Relaxed structures from a DFT study of one Co atom on free-standing monolayer 1H-NbS2 with one S vacancy in the upper face

They can include metastable forms and reference structures, such as a clean host or a free molecule. Learned potentials proposed many of the starting structures, and made any amorphous part.

A slab (CoNb16S31, net moment 2 μB), relaxed in rev-vdW-DF2:
48
Lattice="13.3287 0 0 -6.6643 11.543 0 0 0 17" pbc="T T F"
S 13.322 0.004 6.845
S -1.661 2.926 6.964
S 1.643 2.927 6.964
S 4.982 2.88 7.021
S 8.343 2.878 7.006
S -3.329 5.774 6.979
S -0.007 5.809 6.986
S 3.32 5.778 6.992
S 6.661 5.788 7.021
S -1.639 8.641 6.977
S 1.631 8.644 6.986
S -4.963 8.657 6.963
S 4.951 8.656 6.964
S -3.315 11.513 6.963
S -0.001 11.539 6.979
S 3.299 11.518 6.964
Nb 1.663 0.963 8.455
Nb 11.659 0.964 8.46
Nb -0.01 3.898 8.533
Nb -3.283 9.591 8.532
Nb 3.283 9.603 8.533
Nb 6.662 9.621 8.454
Nb 5.036 0.939 8.562
Nb 8.287 0.956 8.563
Nb 6.686 3.835 8.585
Nb 3.339 3.873 8.563
Nb 9.98 3.888 8.563
Nb -1.675 6.743 8.571
Nb 1.654 6.741 8.572
Nb 4.98 6.714 8.563
Nb 8.369 6.712 8.562
Nb -0.013 9.622 8.571
Co 13.323 0.002 9.91
S -1.635 2.842 10.081
S 1.617 2.84 10.08
S 4.972 2.875 10.119
S 8.354 2.872 10.134
S -0.008 5.772 10.139
S 3.32 5.779 10.142
S 6.66 5.799 10.118
S -5.028 8.721 10.077
S -1.672 8.661 10.146
S 1.661 8.664 10.139
S 5.014 8.722 10.079
S -3.402 11.537 10.077
S 3.385 11.538 10.081
S -3.331 5.774 10.155
S -0.001 11.54 10.155

A slab (CoNb16S31), relaxed in rev-vdW-DF2:
48
Lattice="13.3287 0 0 -6.6643 11.543 0 0 0 17" pbc="T T F"
S -1.656 2.936 6.857
S -4.931 8.602 6.856
S 4.92 8.586 6.872
S 3.252 11.475 6.869
S 6.658 11.518 6.9
S 1.665 2.842 6.963
S 4.977 2.853 7.02
S 8.297 2.856 6.984
S 3.332 5.721 7.022
S 6.639 5.727 6.975
S 9.998 5.749 6.987
S 0.013 5.754 6.951
S -1.653 8.635 6.962
S 1.65 8.617 6.952
S -3.351 11.529 6.96
S -0.025 11.532 7.028
Nb 11.57 0.971 8.285
Nb 6.648 9.503 8.28
Nb 1.66 0.933 8.496
Nb 8.368 0.944 8.545
Nb -0.003 3.829 8.502
Nb 10.006 3.78 8.509
Nb -1.612 6.717 8.535
Nb 5.021 6.723 8.545
Nb 8.302 6.721 8.506
Nb -3.331 9.589 8.498
Nb 3.301 9.577 8.494
Nb 4.958 0.935 8.585
Nb 3.305 3.798 8.588
Nb 6.643 3.821 8.57
Nb 1.643 6.729 8.552
Nb 0.023 9.555 8.551
S 11.706 2.754 10.016
S 8.259 8.717 10.008
S 1.595 2.786 10.099
S 4.986 2.857 10.144
S 8.343 2.859 10.102
S -0.004 5.712 10.116
S 9.988 5.743 10.054
S 3.339 5.757 10.105
S 6.667 5.764 10.109
S -1.7 8.644 10.1
S 1.693 8.642 10.12
S 5.017 8.724 10.103
Co 5.667 10.944 10.13
S -3.434 11.492 10.097
S 0.008 11.52 10.097
S 3.418 11.484 10.107

A slab (CoNb16S31), relaxed in rev-vdW-DF2:
48
Lattice="13.3287 0 0 -6.6643 11.543 0 0 0 17" pbc="T T F"
S -1.672 2.972 6.869
S 1.664 2.969 6.874
S -3.276 11.492 6.857
S 3.269 11.491 6.856
S 6.659 11.538 6.908
S 5 2.909 6.975
S 8.314 2.91 6.979
S 0.002 5.785 6.952
S 3.352 5.777 7.023
S 6.659 5.783 7.014
S 9.97 5.78 7.026
S -1.665 8.639 6.959
S 1.663 8.637 6.952
S 5.01 8.659 6.959
S 8.312 8.659 6.956
S -0.004 11.534 6.987
Nb 1.735 1.015 8.285
Nb 11.585 1.02 8.283
Nb 4.968 0.973 8.507
Nb 8.369 0.972 8.508
Nb 3.33 3.811 8.544
Nb 10.002 3.805 8.543
Nb -0.003 3.877 8.495
Nb -3.33 9.614 8.498
Nb 0.012 9.561 8.534
Nb 3.326 9.612 8.499
Nb 6.667 9.611 8.492
Nb 6.653 3.861 8.568
Nb -1.625 6.73 8.55
Nb 1.633 6.736 8.55
Nb 5.013 6.761 8.585
Nb 8.306 6.762 8.582
S 3.22 0.011 10.011
S 10.109 0.009 10.014
S 6.662 0.002 10.053
Co -0.007 1.152 10.132
S -1.599 2.825 10.106
S 1.593 2.819 10.106
S 4.984 2.868 10.109
S 8.335 2.869 10.102
S 0.001 5.738 10.118
S 3.325 5.755 10.101
S 6.66 5.775 10.144
S 9.996 5.757 10.094
S -5.028 8.747 10.097
S -1.696 8.674 10.102
S 1.693 8.673 10.112
S 5.024 8.748 10.096

A slab (CoNb16S31, net moment 2 μB), relaxed in rev-vdW-DF2:
48
Lattice="13.3287 0 0 -6.6643 11.543 0 0 0 17" pbc="T T F"
S -1.702 3.077 6.765
S 1.697 3.082 6.759
S -3.211 11.408 6.776
S 3.204 11.412 6.777
S 5.028 2.94 6.925
S 8.294 2.943 6.924
S -0.003 5.802 6.948
S -0.001 11.504 6.904
S 3.373 5.82 7.028
S 6.662 5.8 7.027
S 9.949 5.818 7.032
S -1.687 8.623 6.959
S 1.681 8.624 6.955
S 5.04 8.646 7.053
S 8.281 8.646 7.058
S 6.664 11.508 7.818
Nb 2.02 1.197 8.14
Nb 11.306 1.192 8.148
Nb 5.029 0.989 8.435
Nb 8.295 0.992 8.434
Nb 3.371 3.839 8.507
Nb 9.956 3.834 8.508
Nb -0.002 3.891 8.474
Nb 6.66 3.857 8.546
Nb -3.304 9.604 8.527
Nb 0.003 9.561 8.497
Nb 3.307 9.603 8.523
Nb -1.641 6.73 8.556
Nb 1.642 6.733 8.553
Nb 5.028 6.725 8.632
Nb 8.292 6.724 8.635
Nb 6.662 9.343 8.774
Co 0 1.284 9.569
S 3.303 0.047 9.962
S 10.017 0.042 9.963
S 1.618 2.782 10.048
S 0.001 11.537 10.009
S 11.706 2.78 10.051
S 4.992 2.853 10.068
S 8.329 2.853 10.068
S -3.306 5.734 10.111
S 0 5.707 10.103
S 3.3 5.734 10.111
S -1.663 8.67 10.102
S 1.659 8.67 10.103
S 6.66 5.721 10.185
S -4.908 8.67 10.241
S 4.901 8.665 10.24

A slab (CoNb16S31, net moment 2 μB), relaxed in rev-vdW-DF2:
48
Lattice="13.3287 0 0 -6.6643 11.543 0 0 0 17" pbc="T T F"
S -3.184 11.458 6.779
S 3.174 11.465 6.781
S -0.003 6.002 6.876
S 8.335 8.613 6.939
S -1.663 8.684 6.934
S 1.657 8.69 6.935
S -0.002 11.538 6.933
S -1.569 2.89 6.951
S 1.567 2.893 6.951
S 4.985 2.901 6.951
S 8.339 2.907 6.954
S 3.322 5.757 6.99
S 6.666 5.758 6.971
S 10.001 5.752 6.987
S 4.999 8.623 6.951
S 13.323 0 7.463
Nb 2.113 0.873 8.402
Nb 11.212 0.875 8.405
Co -0.001 2.082 8.437
Nb 5.05 0.978 8.502
Nb 8.271 0.982 8.5
Nb 3.309 3.816 8.526
Nb 10.011 3.812 8.525
Nb 6.648 3.859 8.527
Nb -0.006 4.375 8.541
Nb 5.026 6.716 8.546
Nb 8.302 6.725 8.549
Nb -1.733 6.83 8.545
Nb 1.723 6.837 8.544
Nb 6.683 9.382 8.545
Nb -3.313 9.57 8.51
Nb -0.011 9.633 8.53
Nb 3.318 9.571 8.507
S -1.516 2.74 10.004
S 1.51 2.739 10.005
S 6.663 0.016 10.092
S 4.976 2.876 10.08
S 8.347 2.881 10.077
S 3.317 5.738 10.086
S 6.665 5.742 10.114
S 10.007 5.731 10.089
S -4.978 8.64 10.133
S -1.675 8.712 10.126
S 1.671 8.718 10.122
S 4.984 8.653 10.116
S -3.28 11.492 10.143
S 3.271 11.496 10.142
S -0.003 5.991 10.221

A slab (CoNb16S31, net moment 2 μB), relaxed in rev-vdW-DF2:
48
Lattice="13.3287 0 0 -6.6643 11.543 0 0 0 17" pbc="T T F"
S 6.661 5.721 6.814
S -4.908 8.67 6.759
S 4.902 8.666 6.76
S 4.992 2.852 6.932
S 8.329 2.853 6.932
S -3.305 5.733 6.889
S 0 5.706 6.897
S 3.301 5.734 6.888
S -1.663 8.67 6.898
S 1.659 8.67 6.897
S 3.303 0.047 7.038
S 10.018 0.043 7.039
S 1.617 2.781 6.952
S 11.706 2.779 6.95
S 0.001 11.537 6.991
Co 0 1.282 7.435
Nb 6.662 9.345 8.226
Nb -1.64 6.729 8.443
Nb 1.642 6.732 8.446
Nb 5.029 6.725 8.366
Nb 8.292 6.724 8.363
Nb 3.371 3.838 8.492
Nb 9.955 3.834 8.492
Nb -0.001 3.891 8.527
Nb 6.661 3.857 8.453
Nb -3.303 9.604 8.472
Nb 0.003 9.561 8.502
Nb 3.307 9.603 8.476
Nb 5.029 0.989 8.565
Nb 8.296 0.992 8.566
Nb 2.02 1.196 8.861
Nb 11.307 1.193 8.855
S 6.664 11.508 9.189
S 5.041 8.645 9.946
S 8.282 8.646 9.941
S 3.374 5.819 9.971
S 6.662 5.8 9.972
S 9.949 5.819 9.967
S -1.687 8.623 10.041
S 1.681 8.623 10.045
S 5.029 2.941 10.075
S 8.293 2.943 10.076
S -0.002 5.802 10.052
S -0.001 11.504 10.095
S -1.702 3.079 10.236
S 1.697 3.082 10.241
S -3.21 11.408 10.224
S 3.203 11.411 10.223

A slab (CoNb16S31, net moment 3 μB), relaxed in rev-vdW-DF2:
48
Lattice="13.3287 0 0 -6.6643 11.543 0 0 0 17" pbc="T T F"
S -0.909 3.067 6.101
S 1.963 2.844 7.027
S 0.027 5.923 7.119
S -3.169 11.455 7.189
S 10.006 0.141 7.342
S 3.423 5.76 7.274
S 8.35 8.523 7.324
S -1.629 8.608 7.302
S 5.007 8.605 7.33
S 1.733 8.679 7.318
S 6.756 0.02 7.396
S 5.107 2.855 7.358
S 6.707 5.697 7.413
Nb 10.686 2.538 7.468
S 10.058 5.412 7.569
S 8.32 2.887 7.656
S 13.11 0.157 8.305
Nb 0.139 3.832 8.309
Nb 1.939 0.971 8.645
Nb 3.368 3.838 8.821
Nb -1.661 6.719 8.847
Nb 1.726 6.696 8.791
Nb -3.336 9.571 8.85
Nb 5.047 0.929 8.914
Nb 5.015 6.659 8.923
Nb 6.666 9.429 8.856
Nb 0.033 9.595 8.887
Nb 3.345 9.651 8.926
Nb 8.319 6.648 8.991
Co 11.202 0.669 9.117
Nb 8.321 0.825 9.107
Nb 6.554 3.832 9.069
S 11.657 2.749 9.69
Nb 9.551 3.951 9.661
S 1.544 2.814 10.159
S 0.003 5.549 10.194
S 3.294 5.718 10.421
S 1.675 8.549 10.416
S -1.641 8.612 10.42
S -3.399 11.505 10.391
S 4.87 2.821 10.518
S 5.011 8.635 10.47
S 8.326 8.662 10.463
S -0.075 11.435 10.538
S 6.646 5.784 10.582
S -3.241 5.974 10.713
S 3.274 11.375 10.676
S 8.068 2.679 10.899

A slab (CoNb16S31, net moment 3 μB), relaxed in rev-vdW-DF2:
48
Lattice="13.3287 0 0 -6.6643 11.543 0 0 0 17" pbc="T T F"
S -1.083 2.946 6.262
S 2.976 11.492 6.787
S 1.899 2.824 7.089
S 4.985 8.785 7.135
S -0.079 5.841 7.157
S 3.387 5.781 7.21
S 1.56 8.545 7.158
S -3.247 11.479 7.242
S -0.069 11.498 7.201
S 5.126 2.866 7.257
S -1.733 8.586 7.278
S 8.336 8.608 7.316
S 6.722 5.756 7.354
S 8.649 2.905 7.466
S 9.987 5.639 7.563
Nb 10.884 1.898 7.702
Co 4.859 10.964 7.751
Nb 0.144 3.838 8.43
S -0.088 0.238 8.555
Nb 3.126 9.44 8.727
Nb 8.17 0.814 8.775
Nb 5.074 0.959 8.845
Nb 2.011 1.055 8.82
Nb 3.414 3.864 8.764
Nb 1.675 6.667 8.766
Nb 4.991 6.728 8.814
Nb -0.048 9.543 8.792
Nb 6.703 3.788 8.885
Nb -1.666 6.759 8.915
Nb 6.659 9.392 8.853
Nb -3.324 9.604 8.885
Nb 8.296 6.724 8.981
Nb 9.652 4.038 9.528
S 10.312 0.066 9.763
S -1.641 2.845 9.79
S 1.654 2.952 10.264
S 0.006 5.592 10.256
S 3.336 5.745 10.347
S 4.993 2.88 10.398
S 6.59 5.749 10.444
S 1.62 8.57 10.383
S 4.917 8.64 10.373
S -1.64 8.656 10.449
S 0.022 11.433 10.413
S -5.014 8.741 10.495
S -3.275 11.54 10.463
S 8.161 2.664 10.661
S -3.313 6.004 10.738

A slab (CoNb16S31, net moment 2 μB), relaxed in rev-vdW-DF2:
48
Lattice="13.3287 0 0 -6.6643 11.543 0 0 0 17" pbc="T T F"
S 3.459 0.047 6.819
S 8.353 8.525 6.819
Co -5.141 10.664 6.796
S 6.689 0.013 7.035
S 9.936 0.018 7.004
S 5.018 2.923 7.025
S 8.306 2.9 7.008
S 11.617 2.929 7.004
S 1.699 2.963 6.957
S 6.642 5.736 7.026
S 9.998 5.744 7.035
S -0.001 5.763 7.02
S -1.639 8.641 6.954
S 4.947 8.59 6.957
S 1.673 8.662 7.02
S 3.333 5.771 7.07
S 13.236 0.053 7.66
Nb 1.925 1.092 8.469
Nb 6.681 9.33 8.469
Nb -3.265 9.581 8.477
Nb 5.006 0.995 8.563
Nb 8.319 1.021 8.605
Nb 11.411 1.107 8.609
Nb 0 3.839 8.572
Nb 3.352 3.825 8.614
Nb 6.681 3.838 8.608
Nb 9.94 3.828 8.605
Nb 5.027 6.728 8.614
Nb 8.306 6.71 8.563
Nb -1.671 6.758 8.572
Nb 1.635 6.751 8.594
Nb -0.024 9.611 8.572
Nb 3.34 9.623 8.572
S 6.65 0.002 10.129
S 1.614 2.86 10.14
S -0.02 5.762 10.142
S 9.988 5.783 10.129
S -4.983 8.671 10.082
S -1.701 8.677 10.134
S 1.664 8.679 10.142
S 4.995 8.715 10.14
S -3.336 11.523 10.083
S -1.668 2.923 10.186
S 5.003 2.87 10.169
S 8.31 2.898 10.204
S 3.319 5.779 10.154
S 6.68 5.775 10.168
S 3.298 11.526 10.186

A slab (CoNb16S31, net moment 2 μB), relaxed in rev-vdW-DF2:
48
Lattice="13.3287 0 0 -6.6643 11.543 0 0 0 17" pbc="T T F"
S -1.605 3.257 6.727
S 3.042 11.306 6.727
S 8.274 2.919 7.005
S 3.352 0.002 7.117
S 1.721 2.876 7.079
S 4.994 2.889 7.126
S -3.355 5.834 7.097
S 0.037 5.83 7.103
S 6.66 5.776 7.127
S 1.635 8.596 7.101
S 5.036 8.618 7.079
S 8.339 8.64 7.117
S -1.676 8.665 7.115
S -0.065 11.534 7.098
S 3.35 5.763 7.168
S 13.312 0.011 7.477
Nb 11.158 1.254 7.755
Nb 8.31 1.01 8.561
Nb 9.945 3.842 8.561
Nb 0.034 3.863 8.581
Nb 3.336 9.583 8.579
Nb 1.787 1.037 8.693
Nb 5.009 0.982 8.701
Nb 3.369 3.831 8.719
Nb 6.681 3.84 8.681
Nb -1.656 6.739 8.678
Nb 1.672 6.731 8.719
Nb 5.032 6.712 8.72
Nb 8.322 6.717 8.702
Nb 6.661 9.48 8.693
Nb -3.32 9.612 8.691
Nb 0.002 9.607 8.678
Co 12.478 0.496 9.451
S 10.207 0.053 9.931
S 11.722 2.679 9.933
S 6.733 0.003 10.207
S 1.624 2.897 10.246
S 8.369 2.864 10.184
S -0.006 5.713 10.228
S 10.029 5.711 10.208
S 1.715 8.693 10.228
S 4.969 8.692 10.246
S 5.027 2.886 10.273
S 6.679 5.749 10.273
S 3.348 5.764 10.269
S -5 8.679 10.273
S -1.654 8.652 10.257
S -3.351 11.534 10.272

A slab (CoNb16S31, net moment 2 μB), relaxed in rev-vdW-DF2:
48
Lattice="13.3287 0 0 -6.6643 11.543 0 0 0 17" pbc="T T F"
Co -0.004 1.753 6.794
S 1.764 2.969 6.813
S 11.556 2.966 6.82
S -3.258 11.529 6.947
S 5.04 2.876 7.029
S 8.282 2.878 7.028
S 6.662 5.75 6.995
S -0.001 5.795 6.95
S 3.349 5.787 7.029
S 9.976 5.787 7.028
S 4.984 8.59 6.993
S 8.344 8.59 6.993
S -1.677 8.656 7.014
S 1.672 8.659 7.016
S 3.248 11.531 6.953
S -0.001 11.54 7.067
S 6.659 11.429 7.649
Nb 1.905 1.115 8.466
Nb 11.419 1.113 8.474
Nb 0 3.913 8.472
Nb 4.98 0.969 8.609
Nb 8.342 0.975 8.613
Nb 3.366 3.838 8.556
Nb 9.961 3.837 8.556
Nb 6.659 3.892 8.603
Nb -1.639 6.711 8.569
Nb 1.641 6.711 8.569
Nb 5.036 6.687 8.6
Nb 8.29 6.686 8.598
Nb 6.67 9.326 8.596
Nb -3.336 9.617 8.568
Nb -0.002 9.572 8.592
Nb 3.342 9.616 8.566
S -1.655 2.891 10.079
S 1.649 2.888 10.079
S -0.002 5.723 10.131
S 3.323 5.756 10.125
S 10 5.756 10.125
S -1.689 8.641 10.14
S 1.683 8.645 10.139
S -3.389 11.504 10.139
S 3.379 11.501 10.14
S 4.988 2.89 10.154
S 8.334 2.893 10.156
S 6.663 5.755 10.206
S -4.971 8.632 10.18
S 4.97 8.634 10.178
S -0.004 11.524 10.151

A slab (CoNb16S31, net moment 2 μB), relaxed in rev-vdW-DF2:
48
Lattice="13.3287 0 0 -6.6643 11.543 0 0 0 17" pbc="T T F"
S -0.002 5.986 6.779
S 6.663 0.011 6.909
S 4.976 2.87 6.921
S 8.346 2.876 6.924
S 3.318 5.734 6.915
S 6.666 5.737 6.885
S 10.008 5.725 6.911
S -4.977 8.632 6.867
S 4.984 8.649 6.885
S -1.675 8.706 6.874
S 1.671 8.713 6.88
S -3.282 11.486 6.858
S 3.271 11.491 6.859
S -1.517 2.735 6.997
S 1.509 2.733 6.995
Nb 5.048 0.972 8.499
Nb 8.271 0.977 8.5
Nb 3.308 3.812 8.474
Nb 10.01 3.806 8.476
Nb 6.648 3.855 8.473
Nb -0.006 4.369 8.459
Nb 5.03 6.71 8.454
Nb 8.301 6.718 8.452
Nb -1.733 6.823 8.455
Nb 1.723 6.83 8.456
Nb 6.688 9.376 8.456
Nb -3.312 9.565 8.49
Nb -0.012 9.627 8.47
Nb 3.32 9.567 8.495
Nb 2.111 0.867 8.599
Nb 11.211 0.872 8.597
Co -0.002 2.077 8.564
S 6.656 11.537 9.536
S -1.57 2.885 10.05
S 1.567 2.887 10.05
S 4.984 2.896 10.048
S 8.337 2.902 10.047
S 10.002 5.747 10.014
S 3.323 5.752 10.01
S 6.666 5.752 10.032
S 4.999 8.618 10.049
S -0.003 5.996 10.125
S 8.336 8.606 10.062
S -1.664 8.678 10.066
S 1.657 8.685 10.064
S -0.003 11.533 10.067
S -3.185 11.452 10.221
S 3.173 11.46 10.22

A slab (CoNb16S31, net moment 2 μB), relaxed in rev-vdW-DF2:
48
Lattice="13.3287 0 0 -6.6643 11.543 0 0 0 17" pbc="T T F"
S 9.869 0.054 6.82
S 4.97 8.531 6.812
Co 5.138 10.67 6.796
S -4.953 8.6 6.947
S 1.64 8.647 6.95
S 3.392 0.022 6.992
S 6.636 0.011 7.028
S 1.711 2.932 6.993
S 5.012 2.899 6.996
S 8.307 2.931 7.027
S -1.703 2.964 6.954
S 3.323 5.75 7.028
S 6.688 5.74 7.027
S -0.003 5.765 7.015
S -1.676 8.667 7.013
S -3.335 5.774 7.067
S 0.09 0.063 7.651
Nb 11.405 1.097 8.476
Nb 6.647 9.336 8.466
Nb 3.27 9.587 8.472
Nb 5.012 1.02 8.598
Nb 8.317 0.998 8.555
Nb 1.918 1.104 8.597
Nb 0.003 3.84 8.566
Nb 3.386 3.838 8.599
Nb 6.622 3.832 8.602
Nb 9.985 3.831 8.612
Nb 5.02 6.711 8.555
Nb 8.309 6.745 8.608
Nb -1.631 6.759 8.59
Nb 1.668 6.766 8.568
Nb -3.337 9.624 8.567
Nb 0.027 9.607 8.568
S 6.675 0.005 10.124
S -1.612 2.867 10.14
S 0.014 5.763 10.138
S 3.336 5.788 10.124
S -4.997 8.726 10.138
S -1.669 8.685 10.14
S 1.702 8.683 10.129
S 4.983 8.673 10.079
S 3.328 11.53 10.08
S 1.667 2.922 10.179
S 5.008 2.896 10.204
S 8.32 2.878 10.156
S -3.322 5.785 10.15
S 6.65 5.779 10.154
S -3.302 11.532 10.18
